Relaxed crystal structures

W16O47(O2) (P1), relaxed in r2SCAN:
{"group": "P1", "cell": {"a": 10.816, "b": 10.657, "c": 10.585, "alpha": 61.03, "beta": 60.36, "gamma": 58.04}, "sites": [["W", "1a", 0.0316, 0.2525, 0.9904], ["W", "1a", 0.5332, 0.7487, 0.4934], ["W", "1a", 0.9751, 0.739, 0.0043], ["W", "1a", 0.4743, 0.2406, 0.5048], ["W", "1a", 0.2488, 0.9693, 0.2751], ["W", "1a", 0.7408, 0.4643, 0.7839], ["W", "1a", 0.7628, 0.0221, 0.7145], ["W", "1a", 0.267, 0.5252, 0.2116], ["W", "1a", 0.5063, 0.208, 0.0303], ["W", "1a", 1.0217, 0.7178, 0.5141], ["W", "1a", 0.5033, 0.7773, 0.9678], ["W", "1a", 0.0047, 0.2803, 0.4674], ["W", "1a", 0.2867, 0.4936, 0.749], ["W", "1a", 0.7854, -0.0077, 0.2511], ["W", "1a", 0.7247, 0.4931, 0.2481], ["W", "1a", 0.2235, 0.9933, 0.7484], ["O", "1a", 0.6226, 0.6504, 0.346], ["O", "1a", 0.1207, 0.1509, 0.8461], ["O", "1a", 0.3455, 0.3787, 0.6197], ["O", "1a", 0.8503, 0.8721, 0.1235], ["O", "1a", 0.6572, 0.1121, 0.8794], ["O", "1a", 0.1829, 0.6356, 0.3469], ["O", "1a", 0.3796, 0.8399, 0.151], ["O", "1a", 0.8817, 0.3485, 0.649], ["O", "1a", 0.3522, 0.3673, 0.1205], ["O", "1a", 0.4132, 0.0758, 0.1404], ["O", "1a", 0.8928, 0.5963, 0.6762], ["O", "1a", 0.5977, 0.9065, 0.8659], ["O", "1a", 0.0985, 0.41, 0.3635], ["O", "1a", 0.421, 0.5818, 0.6298], ["O", "1a", 0.9189, 0.0809, 0.1324], ["O", "1a", 0.5929, 0.4018, 0.365], ["O", "1a", 0.0913, 0.9029, 0.8642], ["O", "1a", 0.1665, 0.1201, 0.0928], ["O", "1a", 0.6661, 0.6164, 0.5971], ["O", "1a", 0.8765, 0.8431, 0.8671], ["O", "1a", 0.0339, 0.513, 0.5781], ["O", "1a", 0.6321, 0.141, 0.1332], ["O", "1a", 0.1374, 0.6609, 0.6214], ["O", "1a", 0.3435, 0.883, 0.8963], ["O", "1a", 0.8453, 0.3829, 0.3961], ["O", "1a", 0.3474, 0.8644, 0.4118], ["O", "1a", 0.8429, 0.3591, 0.9187], ["O", "1a", 0.6199, 0.1594, 0.6203], ["O", "1a", 0.1274, 0.6559, 0.1139], ["O", "1a", 0.385, 0.3301, 0.8771], ["O", "1a", 0.8886, 0.8256, 0.3795], ["O", "1a", 0.6515, 0.622, 0.0906], ["O", "1a", 0.1505, 0.1238, 0.5907], ["O", "1a", 0.5982, 0.3884, 0.8776], ["O", "1a", 0.1004, 0.8951, 0.3734], ["O", "1a", 0.4161, 0.5941, 0.0969], ["O", "1a", 0.9002, 0.1069, 0.613], ["O", "1a", 0.6069, 0.8952, 0.3806], ["O", "1a", 0.1026, 0.4012, 0.8749], ["O", "1a", 0.3958, 0.098, 0.6234], ["O", "1a", 0.8979, 0.5953, 0.1231], ["O", "1a", 0.1264, 0.1509, 0.3423], ["O", "1a", 0.6235, 0.6505, 0.8414], ["O", "1a", 0.8548, 0.8786, 0.6139], ["O", "1a", 0.3776, 0.3444, 0.3654], ["O", "1a", 0.8804, 0.3408, 0.153], ["O", "1a", 0.3791, 0.8414, 0.6526], ["O", "1a", 0.1583, 0.6164, 0.8775], ["O", "1a", 0.6587, 0.1148, 0.3804]]}

W2O7 (R3), relaxed in r2SCAN:
{"group": "R3", "cell": {"a": 7.273, "c": 17.838}, "sites": [["W", "3a", 0, 0, 0.0125], ["W", "9b", 0.3384, 0.1372, 0.1743], ["O", "9b", 0.2442, 0.118, 0.0664], ["O", "9b", 0.7545, 0.8821, 0.1875], ["O", "9b", 0.7579, 0.8727, 0.9375], ["O", "9b", 0.2456, 0.1285, 0.8161], ["O", "3a", 0, 0, 0.3455], ["O", "3a", 0, 0, 0.4131]]}

W4O13 (P1), relaxed in r2SCAN:
{"group": "P1", "cell": {"a": 10.18, "b": 10.171, "c": 10.437, "alpha": 90, "beta": 89.66, "gamma": 90}, "sites": [["W", "1a", 0, 0.0242, 0], ["W", "1a", 0.5002, 0.5244, 0.0001], ["W", "1a", 0.4993, 0.0248, 0.4999], ["W", "1a", -0.0006, 0.5247, 0.4995], ["W", "1a", 0.7496, 0.9795, 0.2499], ["W", "1a", 0.2496, 0.479, 0.2493], ["W", "1a", 0.2497, 0.9792, 0.75], ["W", "1a", 0.7498, 0.4795, 0.7502], ["W", "1a", 0.9618, 0.2669, 0.2529], ["W", "1a", 0.4621, 0.7672, 0.2527], ["W", "1a", 0.4617, 0.2669, 0.7537], ["W", "1a", 0.9621, 0.7669, 0.7531], ["W", "1a", 0.7117, 0.7372, 0.5032], ["W", "1a", 0.2117, 0.2372, 0.5033], ["W", "1a", 0.212, 0.7367, 0.0034], ["W", "1a", 0.7124, 0.2363, 0.0024], ["O", "1a", 0.8584, 0.1266, 0.3057], ["O", "1a", 0.3587, 0.6263, 0.3035], ["O", "1a", 0.3585, 0.1262, 0.8059], ["O", "1a", 0.8588, 0.6265, 0.8058], ["O", "1a", 0.6084, 0.8774, 0.5558], ["O", "1a", 0.1086, 0.3776, 0.5558], ["O", "1a", 0.1085, 0.8775, 0.0558], ["O", "1a", 0.6089, 0.3773, 0.0535], ["O", "1a", 0.0457, 0.1353, 0.1253], ["O", "1a", 0.5467, 0.6351, 0.1255], ["O", "1a", 0.5457, 0.1353, 0.6253], ["O", "1a", 0.0457, 0.6353, 0.6251], ["O", "1a", 0.7957, 0.8687, 0.3753], ["O", "1a", 0.2956, 0.3688, 0.3753], ["O", "1a", 0.2958, 0.8684, 0.8753], ["O", "1a", 0.7966, 0.3685, 0.8752], ["O", "1a", 0.9237, 0.3841, 0.376], ["O", "1a", 0.4237, 0.8837, 0.3761], ["O", "1a", 0.4231, 0.3841, 0.8764], ["O", "1a", 0.9239, 0.884, 0.8761], ["O", "1a", 0.6738, 0.6199, 0.6261], ["O", "1a", 0.1738, 0.1199, 0.6262], ["O", "1a", 0.1731, 0.6196, 0.1262], ["O", "1a", 0.6738, 0.12, 0.126], ["O", "1a", 0.1103, 0.3747, 0.1974], ["O", "1a", 0.6105, 0.8751, 0.1974], ["O", "1a", 0.6102, 0.375, 0.6998], ["O", "1a", 0.1105, 0.8748, 0.6976], ["O", "1a", 0.8603, 0.629, 0.4474], ["O", "1a", 0.3605, 0.1291, 0.4475], ["O", "1a", 0.3604, 0.629, 0.9497], ["O", "1a", 0.8606, 0.1286, 0.9474], ["O", "1a", 0.1018, 0.1901, 0.3787], ["O", "1a", 0.6019, 0.6902, 0.3785], ["O", "1a", 0.6019, 0.1892, 0.8783], ["O", "1a", 0.1021, 0.69, 0.8786], ["O", "1a", 0.8519, 0.8139, 0.6286], ["O", "1a", 0.352, 0.3137, 0.6287], ["O", "1a", 0.3518, 0.8145, 0.1284], ["O", "1a", 0.8518, 0.3138, 0.1284], ["O", "1a", 0.3675, 0.4406, 0.1264], ["O", "1a", 0.8673, 0.9415, 0.1266], ["O", "1a", 0.8669, 0.4414, 0.6263], ["O", "1a", 0.3673, 0.9413, 0.6265], ["O", "1a", 0.1173, 0.5625, 0.3764], ["O", "1a", 0.6172, 0.0624, 0.3765], ["O", "1a", 0.6172, 0.5632, 0.8764], ["O", "1a", 0.1175, 0.0624, 0.8766], ["O", "1a", 0.3579, 0.6254, 0.684], ["O", "1a", 0.3611, 0.6214, 0.5687], ["O", "1a", 0.6082, 0.3779, 0.3193], ["O", "1a", 0.6037, 0.3819, 0.4346]]}

W2O7 (I-4), relaxed in r2SCAN:
{"group": "I-4", "cell": {"a": 7.182, "c": 10.481}, "sites": [["W", "8g", 0.0389, 0.2502, 0.1247], ["O", "4e", 0, 0, 0.1763], ["O", "4e", 0, 0, 0.4425], ["O", "4f", 0, 0.5, 0.0714], ["O", "8g", 0.1785, 0.6944, 0.2512], ["O", "8g", 0.179, 0.8048, 0.9989]]}

W8O25 (P-4), relaxed in r2SCAN:
{"group": "P-4", "cell": {"a": 10.16, "c": 10.452}, "sites": [["W", "4h", 0.1446, 0.1057, 0.1246], ["W", "4h", 0.6442, 0.6057, 0.125], ["W", "4h", 0.6443, 0.1057, 0.6252], ["W", "4h", 0.1442, 0.6057, 0.6249], ["O", "4h", 0.4365, 0.2581, 0.2511], ["O", "4h", 0.9366, 0.7582, 0.251], ["O", "4h", 0.9367, 0.2579, 0.751], ["O", "4h", 0.4366, 0.7582, 0.7511], ["O", "4h", 0.4919, 0.3134, 0.999], ["O", "4h", 0.9918, 0.8126, 0.9991], ["O", "4h", 0.9919, 0.3135, 0.4989], ["O", "4h", 0.4919, 0.8134, 0.499], ["O", "4h", 0.2502, 0.2501, 0.0715], ["O", "4h", 0.7501, 0.2498, 0.5717], ["O", "2e", 0, 0, 0.1761], ["O", "2f", 0.5, 0.5, 0.1783], ["O", "2g", 0, 0.5, 0.6783], ["O", "2g", 0, 0.5, 0.3216], ["O", "2e", 0, 0, 0.4424]]}
